Relaxed surfaces of ScHfN2 (R-3m)

Miller indices refer to the conventional cell with roughly a = 3.2 Å, c = 15.5 Å. A slab's termination, or an adsorbate's site, needn't be the most stable one. Unless it was free, the lattice is the bulk crystal's, which may come from another functional.

A (10-14) slab (7 Hf, 14 N and 7 Sc atoms), relaxed in PBEsol:
28
Lattice="3.1682 0 0 0 6.3393 0 0 0 28.4667" pbc="T T F"
N 0 3.218 7.495
N 0 6.313 7.51
Sc 1.584 1.6 7.587
Hf 1.584 4.752 7.622
N 1.584 1.588 9.733
N 1.584 4.77 9.706
Hf 0 0.032 9.776
Sc 0 3.155 9.783
N 0 0.01 12.007
Hf 1.584 1.582 11.976
N 0 3.163 12.023
Sc 1.584 4.763 11.981
Sc 0 0 14.233
N 1.584 1.604 14.224
Hf 0 3.17 14.233
N 1.584 4.735 14.243
N 0 3.176 16.444
Sc 1.584 1.576 16.486
Hf 1.584 4.757 16.491
N 0 6.33 16.46
Sc 0 3.185 18.684
N 1.584 4.751 18.734
Hf 0 6.308 18.69
N 1.584 1.569 18.761
Hf 1.584 1.587 20.844
Sc 1.584 4.739 20.88
N 0 0.026 20.957
N 0 3.121 20.972

A (10-17) slab (14 Hf, 28 N and 14 Sc atoms), relaxed in PBEsol:
56
Lattice="6.3363 0 0 -1.5841 8.2334 0 0 0 27.0768" pbc="T T F"
Sc 4.755 7.897 7.567
N -0.107 6.577 7.993
N 3.279 6.579 8.004
Hf 4.756 5.096 8.545
Hf 1.581 5.247 8.457
N 0.032 3.711 8.817
N 3.145 3.683 8.794
Sc 1.602 2.209 9.268
Sc 4.732 2.167 9.295
N 0 0.597 9.537
N 3.17 0.656 9.718
Hf 0.032 7.394 10.049
Hf 3.139 7.39 10.05
N 1.587 5.81 10.468
N 4.753 5.793 10.507
Sc 0.012 4.264 11.004
Sc 3.157 4.266 11.005
N 1.584 2.737 11.383
N 4.754 2.734 11.388
Hf 0.002 1.199 11.773
Hf 3.168 1.226 11.844
N 0.003 7.939 12.237
N 3.166 7.937 12.226
Sc 1.581 6.415 12.659
Sc 4.758 6.405 12.683
N -0.001 4.876 13.119
N 3.169 4.876 13.119
Hf 4.761 3.349 13.533
Hf 1.575 3.351 13.544
N 0.001 1.825 13.958
N 3.167 1.824 13.958
Sc 1.578 0.295 14.394
Sc 4.756 0.285 14.418
N 4.75 6.995 14.84
N 1.587 6.996 14.851
Hf 3.169 5.474 15.233
Hf -0.002 5.501 15.303
N 1.582 3.966 15.689
N 4.753 3.963 15.694
Sc -0.012 2.436 16.073
Sc 3.179 2.434 16.072
N 1.583 0.907 16.57
N 4.749 0.89 16.609
Hf 1.614 7.544 17.027
Hf 4.72 7.54 17.027
N 3.167 6.044 17.359
N 0 6.103 17.54
Sc 1.604 4.534 17.782
Sc 4.735 4.492 17.808
N -0.032 2.99 18.26
N 3.191 3.017 18.283
Hf 1.58 1.604 18.532
Hf 4.755 1.454 18.62
N 0.107 0.123 19.083
N 3.058 0.121 19.073
Sc -0.002 7.037 19.51

A (10-17) slab (7 Hf, 14 N and 7 Sc atoms), relaxed in PBEsol with the first 10 atoms held:
28
Lattice="3.1682 0 0 -1.5841 8.2334 0 0 0 26.6305" pbc="T T F"
Hf 1.584 5.183 11.367
N 0 3.67 11.783
Sc 1.584 2.133 12.23
N 0 0.596 12.676
Hf 0 7.317 13.092
N 1.584 5.804 13.509
Sc 0 4.267 13.955
N 1.584 2.73 14.401
Hf 0 1.217 14.817
N 0 7.937 15.234
N 0 2.167 7.671
Hf 1.584 0.911 7.998
N 1.584 7.571 8.382
Sc 0 6.152 8.837
N 1.584 4.604 9.257
Hf 0 3.107 9.478
N 1.584 1.546 10.024
Sc 1.584 8.222 10.546
N 0 6.699 10.928
Sc 1.584 6.409 15.613
N 0 4.873 16.127
Hf 1.584 3.302 16.526
N 0 1.826 17.006
Sc 1.584 0.213 17.399
N 1.584 6.955 17.806
Hf 0 5.481 18.117
N 1.584 4.007 18.679
Sc 0 2.589 19.041
